Relaxed structures: LaCuIn3

Films of LaCuIn3 with (100) faces were cut to different thicknesses. Each has the bulk's composition, and bare surfaces. The in-plane lattice was held at the bulk's, and all atoms relaxed.

LaCuIn3 (I4mm), relaxed in r2SCAN (VASP):
{"group": "I4mm", "cell": {"a": 4.552, "c": 11.56}, "sites": [["Cu", "2a", 0, 0, 0.6277], ["In", "2a", 0, 0, 0.41], ["In", "4b", 0, 0.5, 0.2422], ["La", "2a", 0, 0, 0.002]]}

LaCuIn3 (I4mm), relaxed in PBEsol (GPAW):
{"group": "I4mm", "cell": {"a": 4.497, "c": 11.424}, "sites": [["Cu", "2a", 0, 0, 0.6275], ["In", "2a", 0, 0, 0.4097], ["In", "4b", 0, 0.5, 0.2425], ["La", "2a", 0, 0, 0.0019]]}

The (100) surface of LaCuIn3 (I4mm), 4.5 Å film, relaxed in r2SCAN (VASP):
10
Lattice="11.5622 0 0 0 4.5515 0 0 0 15.2553" pbc="T T F"
In 8.489 0 6.213
In 10.383 2.276 6.304
In 2.963 0 6.457
Cu 1.493 2.276 6.715
La 5.857 2.276 6.884
La 0.076 0 8.371
Cu 7.274 0 8.541
In 8.744 2.276 8.798
In 4.602 0 8.951
In 2.707 2.276 9.042

The (100) surface of LaCuIn3 (I4mm), 4.5 Å film, relaxed in PBEsol (GPAW):
10
Lattice="11.4279 0 0 0 4.4955 0 0 0 15.2553" pbc="T T F"
In 8.366 0 6.206
In 10.263 2.248 6.28
In 2.954 0 6.48
Cu 1.478 2.248 6.714
La 5.786 2.248 6.917
La 0.072 0 8.338
Cu 7.192 0 8.542
In 8.668 2.248 8.775
In 4.549 0 8.975
In 2.652 2.248 9.05

The (100) surface of LaCuIn3 (I4mm), 6.8 Å film, relaxed in r2SCAN (VASP):
15
Lattice="11.5622 0 0 0 4.5515 0 0 0 17.5105" pbc="T T F"
In 8.459 0 6.179
In 10.306 2.276 6.258
In 2.76 0 6.53
La 6.084 2.276 6.625
Cu 1.27 2.276 6.841
In 4.908 0 8.755
Cu 7.457 0 8.755
La 11.457 0 8.755
In 3.023 2.276 8.755
In 8.734 2.276 8.755
Cu 1.27 2.276 10.669
La 6.084 2.276 10.885
In 2.76 0 10.981
In 8.459 0 11.331
In 10.306 2.276 11.253

The (100) surface of LaCuIn3 (I4mm), 6.8 Å film, relaxed in PBEsol (GPAW):
15
Lattice="11.4279 0 0 0 4.4955 0 0 0 17.5105" pbc="T T F"
In 8.346 0 6.207
In 10.187 2.248 6.272
In 2.732 0 6.548
La 6 2.248 6.661
Cu 1.259 2.248 6.853
In 4.851 0 8.755
Cu 7.375 0 8.755
La 11.335 0 8.755
In 2.995 2.248 8.755
In 8.651 2.248 8.755
Cu 1.259 2.248 10.657
La 6 2.248 10.849
In 2.732 0 10.963
In 10.187 2.248 11.239
In 8.346 0 11.304

The (100) surface of LaCuIn3 (I4mm), 9.0 Å film, relaxed in r2SCAN (VASP):
20
Lattice="11.5622 0 0 0 4.5515 0 0 0 19.7658" pbc="T T F"
In 10.309 2.276 6.246
In 2.974 0 6.342
In 8.396 0 6.273
Cu 1.371 2.276 6.624
La 5.883 2.276 6.634
La 0.081 0 8.556
In 2.887 2.276 8.718
In 8.618 2.276 8.692
In 4.77 0 8.837
Cu 7.301 0 8.782
In 10.551 2.276 10.929
In 8.668 0 11.048
Cu 1.52 2.276 10.984
In 2.837 0 11.074
La 5.862 2.276 11.21
La 0.102 0 13.131
Cu 7.153 0 13.142
In 8.755 2.276 13.424
In 4.528 0 13.52
In 2.615 2.276 13.493

The (100) surface of LaCuIn3 (I4mm), 9.0 Å film, relaxed in PBEsol (GPAW):
20
Lattice="11.4279 0 0 0 4.4955 0 0 0 19.7658" pbc="T T F"
In 8.292 0 6.288
In 10.201 2.248 6.276
In 2.942 0 6.378
Cu 1.369 2.248 6.653
La 5.797 2.248 6.679
La 0.075 0 8.58
In 8.526 2.248 8.694
Cu 7.217 0 8.766
In 2.85 2.248 8.751
In 4.71 0 8.852
In 10.424 2.248 10.914
In 8.564 0 11.015
Cu 1.503 2.248 11
In 2.812 0 11.072
La 5.789 2.248 11.186
La 0.083 0 13.087
Cu 7.083 0 13.112
In 8.656 2.248 13.387
In 4.487 0 13.49
In 2.578 2.248 13.478
